Relaxed structures: CoNiB

In CoNiB, a fraction x of the Ni atoms was replaced by Mn. Every composition used one cell of 12 atoms with 4 of these sites, and the atoms and the lattice relaxed.

CoNiB (Fmmm), spin-polarized, relaxed in r2SCAN+rVV10:
{"group": "Fmmm", "cell": {"a": 4.171, "b": 6.929, "c": 7.074}, "sites": [["B", "8f", 0.25, 0.25, 0.25], ["Co", "8h", 0, 0.168, 0], ["Ni", "8i", 0, 0, 0.3333]]}

CoNiB (Fmmm), spin-polarized, relaxed in HSE06:
{"group": "Fmmm", "cell": {"a": 4.194, "b": 6.971, "c": 7.236}, "sites": [["B", "8f", 0.25, 0.25, 0.25], ["Co", "8h", 0, 0.1708, 0], ["Ni", "8i", 0, 0, 0.3332]]}

Co4MnNi3B4 (Amm2), spin-polarized, relaxed in PBEsol:
{"group": "Amm2", "cell": {"a": 4.198, "b": 7.033, "c": 6.933}, "sites": [["B", "8f", 0.2398, 0.2464, 0.7513], ["Co", "4d", 0, 0.1655, 0.0035], ["Co", "4e", 0.5, 0.1684, 0.4957], ["Mn", "2b", 0.5, 0, 0.1658], ["Ni", "2a", 0, 0, 0.3324], ["Ni", "2a", 0, 0, 0.6677], ["Ni", "2b", 0.5, 0, 0.8305]]}

Co4MnNi3B4 (Amm2), spin-polarized, relaxed in HSE06:
{"group": "Amm2", "cell": {"a": 4.226, "b": 7.173, "c": 7.114}, "sites": [["B", "8f", 0.2328, 0.245, 0.7545], ["Co", "4d", 0, 0.1621, 0.0043], ["Co", "4e", 0.5, 0.1724, 0.4992], ["Mn", "2b", 0.5, 0, 0.1591], ["Ni", "2a", 0, 0, 0.3321], ["Ni", "2a", 0, 0, 0.6631], ["Ni", "2b", 0.5, 0, 0.8209]]}

Co2MnNiB2 (Fmm2), spin-polarized, relaxed in PBEsol:
{"group": "Fmm2", "cell": {"a": 4.179, "b": 7.15, "c": 6.95}, "sites": [["B", "8b", 0.25, 0.25, 0.2518], ["Co", "8c", 0, 0.1649, 0.9993], ["Mn", "4a", 0, 0, 0.6654], ["Ni", "4a", 0, 0, 0.3324]]}

Co2MnNiB2 (Fmm2), spin-polarized, relaxed in r2SCAN+rVV10:
{"group": "Fmm2", "cell": {"a": 4.194, "b": 7.212, "c": 7.085}, "sites": [["B", "8b", 0.25, 0.25, 0.2554], ["Co", "8c", 0, 0.1644, 0.0002], ["Mn", "4a", 0, 0, 0.6601], ["Ni", "4a", 0, 0, 0.3287]]}

Co2MnNiB2 (Fmm2), spin-polarized, relaxed in HSE06:
{"group": "Fmm2", "cell": {"a": 4.234, "b": 7.276, "c": 7.185}, "sites": [["B", "8b", 0.25, 0.25, 0.2594], ["Co", "8c", 0, 0.1664, 0.0013], ["Mn", "4a", 0, 0, 0.6553], ["Ni", "4a", 0, 0, 0.3233]]}

Co4Mn3NiB4 (Amm2), spin-polarized, relaxed in PBEsol:
{"group": "Amm2", "cell": {"a": 4.134, "b": 7.149, "c": 6.961}, "sites": [["B", "8f", 0.2525, 0.25, 0.2507], ["Co", "4d", 0, 0.1648, 0.0009], ["Co", "4e", 0.5, 0.1648, 0.4978], ["Mn", "2a", 0, 0, 0.6688], ["Mn", "2b", 0.5, 0, 0.1561], ["Mn", "2b", 0.5, 0, 0.8393], ["Ni", "2a", 0, 0, 0.3353]]}

CoMnB (Fmmm), spin-polarized, relaxed in r2SCAN:
{"group": "Fmmm", "cell": {"a": 4.192, "b": 7.034, "c": 7.196}, "sites": [["B", "8f", 0.25, 0.25, 0.25], ["Co", "8i", 0, 0, 0.1656], ["Mn", "8h", 0, 0.1629, 0.5]]}

CoMnB (Fmmm), spin-polarized, relaxed in r2SCAN+rVV10:
{"group": "Fmmm", "cell": {"a": 4.176, "b": 7.023, "c": 7.178}, "sites": [["B", "8f", 0.25, 0.25, 0.25], ["Co", "8i", 0, 0, 0.1654], ["Mn", "8h", 0, 0.1626, 0.5]]}

CoMnB (Fmmm), spin-polarized, relaxed in HSE06 (doubtful):
{"group": "Fmmm", "cell": {"a": 4.423, "b": 7.156, "c": 7.436}, "sites": [["B", "8f", 0.25, 0.25, 0.25], ["Co", "8i", 0, 0, 0.1656], ["Mn", "8h", 0, 0.1713, 0.5]]}
